Relaxed crystal structures

Sc6UO12 (R-3), relaxed in r2SCAN:
{"group": "R-3", "cell": {"a": 9.442, "c": 8.784}, "sites": [["Sc", "18f", 0.0274, 0.2446, 0.6358], ["U", "3a", 0, 0, 0], ["O", "18f", 0.0221, 0.2127, 0.3917], ["O", "18f", 0.0194, 0.1961, 0.8775]]}

Sc6PuO12 (R-3), relaxed in r2SCAN:
{"group": "R-3", "cell": {"a": 9.393, "c": 8.795}, "sites": [["Sc", "18f", 0.0294, 0.246, 0.6367], ["Pu", "3a", 0, 0, 0], ["O", "18f", 0.0234, 0.2143, 0.393], ["O", "18f", 0.023, 0.1967, 0.8787]]}

In6CrO12 (R-3), relaxed in r2SCAN:
{"group": "R-3", "cell": {"a": 9.377, "c": 8.923}, "sites": [["In", "18f", 0.0404, 0.2545, 0.6488], ["Cr", "3a", 0, 0, 0], ["O", "18f", 0.0232, 0.2217, 0.3972], ["O", "18f", 0.026, 0.1756, 0.8861]]}

In6IrO12 (R-3), relaxed in r2SCAN:
{"group": "R-3", "cell": {"a": 9.477, "c": 8.976}, "sites": [["In", "18f", 0.0367, 0.2514, 0.6459], ["Ir", "3a", 0, 0, 0], ["O", "18f", 0.0224, 0.22, 0.3956], ["O", "18f", 0.0252, 0.1834, 0.8849]]}

Sc6AmO12 (R-3), relaxed in r2SCAN:
{"group": "R-3", "cell": {"a": 9.381, "c": 8.804}, "sites": [["Sc", "18f", 0.0299, 0.2463, 0.637], ["Am", "3a", 0, 0, 0], ["O", "18f", 0.0238, 0.2146, 0.3933], ["O", "18f", 0.0243, 0.1979, 0.8789]]}

Sc6NpO12 (R-3), relaxed in PBEsol:
{"group": "R-3", "cell": {"a": 9.353, "c": 8.756}, "sites": [["Sc", "18f", 0.0292, 0.2465, 0.6358], ["Np", "3a", 0, 0, 0], ["O", "18f", 0.0234, 0.2141, 0.3928], ["O", "18f", 0.023, 0.1967, 0.8778]]}

In6RuO12 (R-3), relaxed in r2SCAN:
{"group": "R-3", "cell": {"a": 9.469, "c": 8.968}, "sites": [["In", "18f", 0.0369, 0.2516, 0.6462], ["Ru", "3a", 0, 0, 0], ["O", "18f", 0.0222, 0.2198, 0.3954], ["O", "18f", 0.0238, 0.1816, 0.8844]]}
